Relaxed surfaces of Ta4NbV3 (Pmmm)

Miller indices refer to the conventional cell with roughly a = 3.2 Å, b = 4.5 Å, c = 9.0 Å. A slab's termination, or an adsorbate's site, needn't be the most stable one. Unless it was free, the lattice is the bulk crystal's, which may come from another functional.

A (001) slab (2 Nb, 8 Ta and 6 V atoms), relaxed in RPBE with the first 8 atoms held:
16
Lattice="4.5609 0 0 0 6.4599 0 0 0 21.6926" pbc="T T F"
Nb 2.28 1.615 6.255
Nb 2.28 4.845 6.255
Ta 0 0 6.395
Ta 0 3.23 6.395
V 0 1.615 8.549
V 0 4.845 8.549
Ta 2.28 0 8.578
Ta 2.28 3.23 8.578
Ta 0 0 10.782
V 2.28 1.615 10.811
Ta 0 3.23 10.782
V 2.28 4.845 10.811
Ta 2.28 0 12.906
V 0 1.615 12.873
Ta 2.28 3.23 12.906
V 0 4.845 12.873

A (001) slab with H added as an adsorbate (1 H, 4 Nb, 16 Ta and 12 V atoms), relaxed in RPBE with the first 16 atoms held:
33
Lattice="4.5609 6.4599 0 -4.5609 6.4599 0 0 0 21.6926" pbc="T T F"
Nb -2.28 4.845 6.255
Nb 2.28 4.845 6.255
Nb -2.28 8.075 6.255
Nb 2.28 8.075 6.255
Ta 0 0 6.395
Ta 0 3.23 6.395
Ta 0 6.46 6.395
Ta 0 9.69 6.395
V 0 1.615 8.549
V 0 4.845 8.549
V 0 8.075 8.549
V 0 11.305 8.549
Ta -2.28 3.23 8.578
Ta 2.28 3.23 8.578
Ta -2.28 6.46 8.578
Ta 2.28 6.46 8.578
Ta 0 0.004 10.777
Ta 0 3.226 10.777
V -2.276 4.846 10.802
V 2.285 4.844 10.802
Ta 0 6.453 10.783
V -2.269 8.075 10.816
V 2.277 8.075 10.81
Ta 0 9.697 10.784
V -0.043 1.615 12.876
Ta -2.272 3.264 12.914
V -0.016 4.833 12.864
Ta 2.289 6.426 12.914
Ta -2.266 6.489 12.939
V 0.064 8.075 12.86
Ta -2.266 9.661 12.94
V -0.016 11.317 12.864
H -3.05 8.075 13.984

A (001) slab with H added as an adsorbate (1 H, 4 Nb, 16 Ta and 12 V atoms), relaxed in RPBE with the first 16 atoms held:
33
Lattice="4.5609 6.4599 0 -4.5609 6.4599 0 0 0 21.6926" pbc="T T F"
V 0 1.615 6.332
Ta -2.28 3.23 6.313
Ta 2.28 3.23 6.313
V 0 4.845 6.332
Ta -2.28 6.46 6.313
Ta 2.28 6.46 6.313
V 0 8.075 6.332
V 0 11.305 6.332
Ta 0 0 8.422
Ta 0 3.23 8.422
V -2.28 4.845 8.422
V 2.28 4.845 8.422
Ta 0 6.46 8.422
V -2.28 8.075 8.422
V 2.28 8.075 8.422
Ta 0 9.69 8.422
Ta -2.277 6.454 10.635
Ta 2.284 6.466 10.635
Ta 2.275 9.69 10.634
V 0 1.617 10.654
V 0 4.843 10.654
V -0.001 8.072 10.663
Ta -2.277 9.69 10.654
V -0.001 11.308 10.663
Ta -0.003 3.23 12.821
Ta -4.557 6.463 12.802
Ta 0.004 6.457 12.802
Ta 0.028 9.69 12.793
Nb -2.282 4.848 12.967
Nb 2.294 4.855 12.996
Nb -2.267 8.065 12.996
Nb 2.279 8.072 12.967
H 1.595 3.23 14.055

A (001) slab with H added as an adsorbate (1 H, 4 Nb, 16 Ta and 12 V atoms), relaxed in RPBE with the first 16 atoms held:
33
Lattice="4.5609 6.4599 0 -4.5609 6.4599 0 0 0 21.6926" pbc="T T F"
Nb -2.28 4.845 6.255
Nb 2.28 4.845 6.255
Nb -2.28 8.075 6.255
Nb 2.28 8.075 6.255
Ta 0 0 6.395
Ta 0 3.23 6.395
Ta 0 6.46 6.395
Ta 0 9.69 6.395
V 0 1.615 8.549
V 0 4.845 8.549
V 0 8.075 8.549
V 0 11.305 8.549
Ta -2.28 3.23 8.578
Ta 2.28 3.23 8.578
Ta -2.28 6.46 8.578
Ta 2.28 6.46 8.578
Ta -0.001 3.216 10.781
V -2.277 4.846 10.801
V 2.277 4.839 10.814
Ta 0.002 6.46 10.775
Ta 4.548 6.46 10.778
V -2.277 8.074 10.801
V 2.277 8.081 10.814
Ta -0.001 9.704 10.781
V -0.036 1.549 12.918
Ta -2.265 3.24 12.901
V 0.014 4.802 12.872
Ta -2.257 6.46 12.897
Ta 2.214 6.46 12.906
V 0.014 8.117 12.872
Ta -2.265 9.679 12.901
V -0.036 11.371 12.918
H -3.991 6.46 13.936
